Relaxed structures: I41/a CaWO4(112) on C2/c YNbO4(22-1)

1 cell of CaWO4(112) on 1 of YNbO4(22-1), with [11-1] along [1-10]; the film is strained by +3.1% and −3.6% in the plane and +1.0% along its normal. The learned potential PET-MAD placed the film on the substrate, for up to three pairs of terminations. DFT then relaxed up to 6 Å on each side of the interface, with the rest of the substrate held and the rest of the film rigid, and the same atoms of each slab alone.

The interface (12 Ca, 14 Nb, 104 O, 12 W and 14 Y atoms), relaxed in r2SCAN+rVV10:
156
Lattice="6.4999 0 0 -0.1691 7.5968 0 0 0 53.76" pbc="T T F"
O 3.989 3.927 6.961
O 0.163 4.355 8.049
O 2.466 6.428 7.985
O 0.071 0.144 8.196
Nb 4.337 4.06 8.642
Nb 0.787 6.062 8.618
Y 4.322 0.162 8.825
Y 0.876 2.304 8.847
O 5.126 2.324 9.113
O 2.622 3.668 9.4
O 4.904 5.824 9.383
O 2.354 0.766 9.896
O 0.952 5.784 10.457
O 4.805 0.519 11.016
O 0.576 2.643 10.974
O 4.573 3.992 11.346
Nb 5.344 2.293 11.595
Y 2.246 4.196 11.629
Nb 2.493 0.388 11.741
Y 5.515 6.057 11.707
O 3.135 6.287 12.11
O 3.085 2.112 12.323
O 0.779 0.105 12.364
O 0.334 4.563 12.922
O 5.573 2.011 13.398
O 5.123 6.497 13.941
O 2.813 4.435 13.979
O 2.766 0.304 14.195
Nb 3.394 6.184 14.531
Y 0.402 0.489 14.616
Y 3.682 2.39 14.662
Nb 0.52 4.292 14.746
O 1.318 2.574 15.082
O 5.291 3.978 15.337
O 1.102 6.04 15.298
O 5.011 0.867 15.88
O 3.581 5.912 16.356
O 0.99 0.739 16.937
O 3.3 2.801 16.899
O 0.774 4.205 17.153
Nb 1.571 2.487 17.489
Y 4.91 4.389 17.574
Y 1.69 6.29 17.62
Nb 5.197 0.596 17.704
O 5.825 6.475 18.04
O 3.468 0.281 18.295
O 5.779 2.344 18.256
O 3.019 4.768 18.838
O 1.758 2.216 19.314
O 5.498 4.64 19.895
O 1.308 6.702 19.857
O 5.451 0.508 20.111
Nb 6.079 6.388 20.447
Y 3.087 0.693 20.532
Y 6.366 2.594 20.578
Nb 3.205 4.496 20.662
O 4.002 2.779 20.998
O 3.786 6.244 21.214
O 1.476 4.182 21.253
O 1.196 1.071 21.796
O 6.258 6.116 22.271
O 5.991 2.992 22.821
O 3.685 0.953 22.854
O 3.456 4.398 23.076
Nb 4.266 2.69 23.42
Y 1.097 4.596 23.49
Y 4.361 6.495 23.545
Nb 1.384 0.791 23.616
O 2.016 6.684 23.914
O 6.158 0.472 24.227
O 1.962 2.536 24.194
O 5.684 4.957 24.733
O 4.438 2.397 25.251
O 1.709 4.85 25.799
O 3.986 6.918 25.797
O 1.626 0.688 26.073
Y 5.804 0.86 26.446
Nb 2.267 6.57 26.439
Y 2.527 2.815 26.476
Nb 5.835 4.67 26.557
O 0.202 2.992 26.879
O 4.136 4.351 27.19
O -0.06 6.366 27.179
O 3.872 1.289 27.773
O 2.479 6.383 28.24
O 6.431 1.228 28.751
O 2.127 3.136 28.82
O 6.11 4.402 29.132
W 0.47 2.834 29.416
W 3.961 0.938 29.538
Ca 3.772 4.802 29.479
Ca 0.54 6.643 29.524
O 4.705 7.024 29.844
O 2.354 0.676 30.233
O 4.58 2.467 30.27
O 1.855 5.144 30.853
O 0.621 2.594 31.169
O 4.464 5.188 31.832
O 0.153 7.019 31.938
O 4.281 0.618 32.313
Ca 1.967 1.037 32.585
Ca 5.201 2.904 32.599
W 1.977 4.816 32.597
W 5.041 6.705 32.614
O 2.889 3.29 32.831
O 0.366 4.482 33.275
O 2.566 6.311 33.423
O 0.011 1.359 33.897
O 5.173 6.41 34.377
O 2.638 1.498 34.859
O 4.863 3.254 35.017
O 2.25 4.382 35.438
W 0.064 1.04 35.667
W 3.251 2.933 35.727
Ca -0.038 4.855 35.686
Ca 3.182 6.713 35.708
O 0.892 7.186 35.962
O 4.952 0.718 36.375
O 0.67 2.474 36.541
O 4.471 5.157 37.015
O 3.302 2.611 37.495
O 0.599 5.296 37.977
O 2.823 7.052 38.135
O 0.379 0.584 38.556
Ca 4.591 1.057 38.804
Ca 1.311 2.914 38.826
W 4.524 4.838 38.785
W 1.211 6.732 38.845
O 5.521 3.388 39.08
O 2.912 4.516 39.493
O 5.13 6.273 39.659
O 2.601 1.359 40.133
O 1.262 6.41 40.613
O 5.21 1.477 41.115
O 0.927 3.249 41.241
O 4.884 4.438 41.733
W 2.735 1.06 41.89
Ca 2.566 4.885 41.932
W 5.833 2.938 41.962
Ca 5.803 6.697 42.001
O 3.5 7.168 42.201
O 1.149 0.697 42.613
O 3.258 2.568 42.709
O 0.627 5.12 43.274
O 5.911 2.533 43.704
O 3.219 5.281 44.278
O 5.402 7.207 44.387
O 3.132 0.852 44.919
Ca 0.864 1.011 44.925
Ca 3.901 3.147 44.887
W 0.772 4.857 45.056
W 3.796 6.832 45.11
O 1.662 3.325 45.463
O 5.661 4.496 45.664
O 1.325 6.397 45.787
O 4.089 6.623 46.78

The strained slab of I41/a CaWO4(112) alone (12 Ca, 48 O and 12 W atoms), relaxed in r2SCAN+rVV10:
72
Lattice="6.4999 0 0 -0.1691 7.5968 0 0 0 33.6" pbc="T T F"
O 3.713 1.126 7.303
O 6.451 1.375 8.295
O 2.135 3.252 8.401
O 6.129 4.435 8.602
W 3.999 0.94 8.977
W 0.526 2.911 9.021
Ca 0.431 6.753 9.134
Ca 3.89 4.622 9.163
O 4.664 6.918 9.181
O 2.384 0.563 9.684
O 4.568 2.502 9.798
O 1.876 5.222 10.353
O 0.672 2.656 10.802
O 4.507 5.189 11.355
O 0.142 7.058 11.447
O 4.29 0.603 11.835
Ca 1.986 1.067 12.065
Ca 5.22 2.885 12.13
W 1.961 4.831 12.101
W 5.047 6.704 12.161
O 2.901 3.329 12.354
O 0.357 4.535 12.812
O 2.59 6.297 12.941
O 0.025 1.362 13.44
O 5.186 6.412 13.92
O 2.652 1.5 14.402
O 4.877 3.256 14.56
O 2.264 4.385 14.981
W 0.078 1.042 15.21
Ca -0.024 4.858 15.229
W 3.265 2.936 15.27
Ca 3.196 6.715 15.251
O 0.906 7.189 15.505
O 4.966 0.72 15.918
O 0.684 2.477 16.084
O 4.485 5.16 16.558
O 3.316 2.614 17.038
O 0.612 5.299 17.52
O 2.837 7.055 17.678
O 0.393 0.586 18.099
Ca 4.605 1.059 18.347
W 4.538 4.841 18.328
Ca 1.325 2.917 18.369
W 1.225 6.734 18.388
O 5.535 3.39 18.623
O 2.926 4.519 19.036
O 5.144 6.275 19.202
O 2.615 1.362 19.676
O 1.276 6.412 20.156
O 5.224 1.48 20.658
O 0.941 3.252 20.784
O 4.898 4.44 21.276
W 2.749 1.062 21.433
W 5.847 2.941 21.505
Ca 2.58 4.887 21.475
Ca 5.816 6.7 21.544
O 3.514 7.171 21.744
O 1.163 0.699 22.156
O 3.272 2.571 22.252
O 0.641 5.122 22.817
O 5.925 2.535 23.246
O 3.232 5.284 23.821
O 5.416 7.21 23.93
Ca 3.915 3.149 24.429
O 3.146 0.855 24.462
Ca 0.878 1.013 24.468
W 0.786 4.86 24.598
W 3.81 6.834 24.653
O 1.676 3.328 25.006
O 5.675 4.498 25.206
O 1.339 6.399 25.329
O 4.103 6.625 26.322
